Relaxed point defects in Zn5In2S8 (I-4m2)

Each is one defect in a periodic cell, named by the atoms that it adds and removes. Nearby atoms may have rearranged, and its site needn't be the most stable one. Unless it was free, the lattice is the bulk crystal's, which may come from another functional.

In in place of one Zn atom (In9S32Zn19, charge +1), loosely relaxed in r2SCAN:
60
Lattice="7.689 -7.689 0 -7.689 -7.689 0 0 0 -10.9702" pbc="T T T"
In -0.056 -11.553 -10.897
In 0.007 -3.843 -10.846
S 2.087 -11.604 -9.662
S -2.109 -11.538 -9.607
S -5.822 -7.699 -9.552
S 1.861 -7.609 -9.605
S -2.102 -3.84 -9.612
S 2.103 -3.827 -9.603
S -1.861 -7.691 -9.542
S 5.83 -7.69 -9.548
Zn -1.756 -2.022 -8.263
Zn -1.842 -13.367 -8.232
Zn 1.847 -13.425 -8.217
Zn -1.896 -9.703 -8.246
In 1.863 -9.675 -8.217
Zn -1.829 -5.665 -8.234
Zn 1.836 -5.608 -8.196
Zn 1.84 -2.006 -8.225
S -0.004 -13.622 -6.878
S -3.858 -9.662 -6.905
S 3.936 -9.663 -6.851
S 0 -5.933 -6.868
S -3.845 -5.711 -6.916
S 3.843 -5.71 -6.908
S -0.085 -9.461 -6.798
S 0.017 -1.756 -6.85
In 0.009 -3.849 -5.599
In -0.011 -11.598 -5.546
Zn 3.83 -3.838 -5.485
Zn -3.833 -3.891 -5.448
In -3.844 -7.688 -5.347
In 3.867 -7.634 -5.3
S -2 -11.537 -4.054
S -5.951 -7.69 -4.131
S -1.748 -7.687 -4.112
S 1.74 -7.686 -4.129
S 5.964 -7.688 -4.094
S -1.971 -3.853 -4.054
S 1.977 -3.844 -4.056
S 1.984 -11.537 -4.049
Zn -5.681 -9.514 -2.748
Zn -2.024 -9.514 -2.745
Zn 2.013 -9.509 -2.747
Zn 5.694 -9.536 -2.74
Zn -5.666 -5.881 -2.742
Zn -2.012 -5.857 -2.739
Zn 1.997 -5.852 -2.744
Zn 5.684 -5.851 -2.739
S -0.001 -13.529 -1.436
S -3.851 -9.779 -1.381
S 3.843 -9.779 -1.384
S -0.007 -9.56 -1.436
S -0.009 -5.812 -1.433
S -3.846 -5.607 -1.372
S 3.842 -5.59 -1.39
S 0 -1.873 -1.426
In 3.901 -7.68 -0.171
In -3.84 -7.698 -0.128
Zn -0.047 -7.683 -0.045
Zn 0.01 -0.014 -0.004

In in place of one Zn atom (In9S32Zn19, charge -1), relaxed in r2SCAN:
60
Lattice="7.689 -7.689 0 -7.689 -7.689 0 0 0 -10.9702" pbc="T T T"
In 0.049 -11.477 -10.857
Zn 0.005 -7.687 -10.944
In 0.051 -3.896 -10.857
S -2.047 -11.547 -9.592
S 2.109 -11.53 -9.567
S -5.972 -7.688 -9.628
S -1.898 -7.688 -9.556
S 1.886 -7.687 -9.59
S -2.047 -3.827 -9.594
S 2.108 -3.843 -9.566
S 5.423 -7.687 -8.936
Zn 1.793 -13.408 -8.263
Zn 1.792 -1.966 -8.258
Zn -1.837 -9.689 -8.239
Zn 1.855 -9.655 -8.237
Zn -1.837 -5.684 -8.241
Zn 1.854 -5.717 -8.236
Zn -1.853 -13.285 -8.086
Zn -1.854 -2.09 -8.087
S -3.861 -9.632 -6.954
S -3.861 -5.743 -6.956
S -0.002 -9.422 -6.883
S -0.003 -5.952 -6.883
S 0.023 -13.584 -6.797
S 3.791 -9.735 -6.828
S 3.79 -5.638 -6.828
S 0.02 -1.789 -6.796
In 0.037 -11.479 -5.586
In 0.036 -3.895 -5.586
Zn -3.86 -11.462 -5.49
Zn -3.86 -3.913 -5.492
In -3.8 -7.687 -5.384
In 3.886 -7.686 -5.378
S -1.987 -11.474 -4.101
S 2.016 -11.493 -4.068
S -5.879 -7.686 -4.117
S -1.72 -7.689 -4.123
S 1.775 -7.687 -4.136
S 5.94 -7.689 -4.065
S -1.988 -3.904 -4.101
S 2.014 -3.881 -4.068
Zn -5.594 -9.56 -2.802
Zn 5.678 -9.591 -2.755
Zn -5.592 -5.813 -2.8
Zn 5.683 -5.79 -2.753
Zn -1.979 -9.505 -2.735
Zn 2.038 -9.487 -2.733
Zn -1.978 -5.873 -2.734
Zn 2.039 -5.888 -2.732
S 0.092 -13.198 -1.654
S 0.09 -2.177 -1.656
S -3.811 -9.767 -1.372
S 3.844 -9.796 -1.369
S 0.014 -9.505 -1.428
S 0.014 -5.868 -1.428
S -3.809 -5.609 -1.371
S 3.846 -5.58 -1.369
In 7.065 -7.688 -0.292
In -3.92 -7.688 -0.099
In 4.075 -7.688 -0.098

In in place of one Zn atom (In9S32Zn19, atomic moments summing to 0.7 μB), relaxed in r2SCAN:
60
Lattice="7.689 -7.689 0 -7.689 -7.689 0 0 0 -10.9702" pbc="T T T"
In 0.01 -11.466 -10.841
In 0.01 -3.909 -10.841
S -2.095 -11.524 -9.61
S 2.095 -11.525 -9.585
S -2.096 -3.85 -9.61
S 2.095 -3.851 -9.585
S -1.844 -7.687 -9.53
S 1.828 -7.687 -9.54
S -5.673 -7.687 -9.436
S 5.603 -7.688 -9.339
Zn -1.869 -13.307 -8.172
Zn 1.856 -13.335 -8.185
Zn -1.838 -9.702 -8.225
Zn 1.829 -9.691 -8.219
Zn -1.837 -5.672 -8.225
Zn 1.829 -5.684 -8.218
Zn -1.869 -2.068 -8.171
Zn 1.855 -2.041 -8.187
S -0.005 -13.601 -6.859
S -3.832 -9.67 -6.898
S 3.816 -9.673 -6.888
S -0.008 -9.442 -6.862
S -0.008 -5.933 -6.861
S -3.83 -5.704 -6.896
S 3.816 -5.702 -6.887
S -0.004 -1.774 -6.859
In 0.003 -11.519 -5.594
In 0.003 -3.855 -5.594
Zn 3.839 -11.532 -5.49
Zn 3.839 -3.841 -5.491
In -3.828 -7.688 -5.365
In 3.852 -7.688 -5.358
S -1.996 -11.512 -4.08
S 1.991 -11.505 -4.075
S -5.929 -7.688 -4.129
S -1.744 -7.687 -4.111
S 1.749 -7.687 -4.131
S 5.935 -7.687 -4.1
S -1.996 -3.862 -4.08
S 1.991 -3.871 -4.075
Zn -5.63 -9.547 -2.804
Zn 5.65 -9.548 -2.773
Zn -5.631 -5.829 -2.803
Zn 5.65 -5.827 -2.773
Zn -2.002 -9.52 -2.745
Zn 2.011 -9.505 -2.747
Zn -2.002 -5.854 -2.745
Zn 2.01 -5.87 -2.746
S 0.02 -13.279 -1.589
S 0.02 -2.095 -1.588
S -3.839 -9.772 -1.382
S 3.837 -9.767 -1.374
S -0.001 -9.521 -1.437
S -0.001 -5.853 -1.438
S -3.839 -5.603 -1.382
S 3.837 -5.608 -1.374
In -3.792 -7.687 -0.122
In 3.804 -7.687 -0.104
Zn -0.01 -7.687 -0.003
In 7.625 -7.687 -0.034
